Relaxed structures: ThOI2

Sheets with different numbers of (0001) layers were taken from layered ThOI2, stacked as in the bulk. Indices refer to the conventional cell of the ordered crystal (R3m). Each sheet stands free in vacuum, and its atoms and in-plane lattice relaxed.

ThOI2 (R3m), relaxed in rVV10:
{"group": "R3m", "cell": {"a": 4.072, "c": 24.51}, "sites": [["I", "3a", 0, 0, 0.2351], ["I", "3a", 0, 0, 0.4314], ["O", "3a", 0, 0, 0.6666], ["Th", "3a", 0, 0, 0.9999]]}

ThOI2 (R3m), relaxed in r2SCAN+D3(BJ)-ATM:
{"group": "R3m", "cell": {"a": 4.039, "c": 24.784}, "sites": [["I", "3a", 0, 0, 0.571], ["I", "3a", 0, 0, 0.7624], ["O", "3a", 0, 0, 0.3334], ["Th", "3a", 0, 0, 0.0001]]}

A sheet of ThOI2 (R3m), 1 layer, relaxed in r2SCAN+D3(BJ):
4
Lattice="4.0374 0 0 -2.0187 3.4965 0 0 0 17.819" pbc="T T F"
I 0 2.331 6.537
Th 0 0 8.91
O 2.019 1.165 8.91
I 0 2.331 11.283

A sheet of ThOI2 (R3m), 1 layer, relaxed in rVV10:
4
Lattice="4.0724 0 0 -2.0362 3.5268 0 0 0 17.819" pbc="T T F"
I 0 2.351 6.503
Th 0 0 8.91
O 2.036 1.176 8.91
I 0 2.351 11.317

A sheet of ThOI2 (R3m), 1 layer, relaxed in r2SCAN+D3(BJ)-ATM:
4
Lattice="4.0401 0 0 -2.0201 3.4988 0 0 0 17.819" pbc="T T F"
I 0 2.333 6.536
Th 0 0 8.91
O 2.02 1.166 8.91
I 0 2.333 11.283

A sheet of ThOI2 (R3m), 2 layers, relaxed in r2SCAN+D3(BJ):
8
Lattice="4.0356 0 0 -2.0178 3.495 0 0 0 26.0129" pbc="T T F"
I 0 2.33 6.524
Th 0 0 8.897
O 2.018 1.165 8.898
I 0 2.33 11.266
I 2.018 1.165 14.747
O 0 0 17.116
Th 0 2.33 17.117
I 2.018 1.165 19.49

A sheet of ThOI2 (R3m), 2 layers, relaxed in rVV10:
8
Lattice="4.0727 0 0 -2.0363 3.527 0 0 0 26.0129" pbc="T T F"
I 0 2.351 6.514
Th 0 0 8.921
O 2.036 1.176 8.923
I 0 2.351 11.326
I 2.036 1.176 14.687
O 0 0 17.091
Th 0 2.351 17.093
I 2.036 1.176 19.5

A sheet of ThOI2 (R3m), 2 layers, relaxed in r2SCAN+D3(BJ)-ATM:
8
Lattice="4.0394 0 0 -2.0197 3.4983 0 0 0 26.0129" pbc="T T F"
I 0 2.332 6.501
Th 0 0 8.874
O 2.02 1.166 8.876
I 0 2.332 11.246
I 2.02 1.166 14.768
O 0 0 17.138
Th 0 2.332 17.14
I 2.02 1.166 19.513

A sheet of ThOI2 (R3m), 4 layers, relaxed in r2SCAN+D3(BJ):
16
Lattice="4.0349 0 0 -2.0175 3.4944 0 0 0 42.4009" pbc="T T F"
I 0 2.33 6.536
Th 0 0 8.909
O 2.017 1.165 8.91
I 0 2.33 11.277
I 2.017 1.165 14.74
O 0 0 17.108
Th 0 2.33 17.108
I 2.017 1.165 19.475
I 0 0 22.927
Th 2.017 1.165 25.294
O 0 2.33 25.294
I 0 0 27.661
I 0 2.33 31.124
Th 0 0 33.493
O 2.017 1.165 33.491
I 0 2.33 35.865

A sheet of ThOI2 (R3m), 4 layers, relaxed in rVV10:
16
Lattice="4.0722 0 0 -2.0361 3.5266 0 0 0 42.4009" pbc="T T F"
I 0 2.351 6.531
Th 0 0 8.938
O 2.036 1.176 8.94
I 0 2.351 11.343
I 2.036 1.176 14.709
O 0 0 17.114
Th 0 2.351 17.115
I 2.036 1.176 19.519
I 0 0 22.882
Th 2.036 1.176 25.288
O 0 2.351 25.287
I 0 0 27.692
I 0 2.351 31.058
Th 0 0 33.464
O 2.036 1.176 33.461
I 0 2.351 35.871

A sheet of ThOI2 (R3m), 4 layers, relaxed in r2SCAN+D3(BJ)-ATM:
16
Lattice="4.039 0 0 -2.0195 3.4979 0 0 0 42.4009" pbc="T T F"
I 0 2.332 6.431
Th 0 0 8.805
O 2.02 1.166 8.806
I 0 2.332 11.177
I 2.02 1.166 14.699
O 0 0 17.07
Th 0 2.332 17.07
I 2.02 1.166 19.442
I 0 0 22.96
Th 2.02 1.166 25.331
O 0 2.332 25.331
I 0 0 27.703
I 0 2.332 31.225
Th 0 0 33.597
O 2.02 1.166 33.596
I 0 2.332 35.971
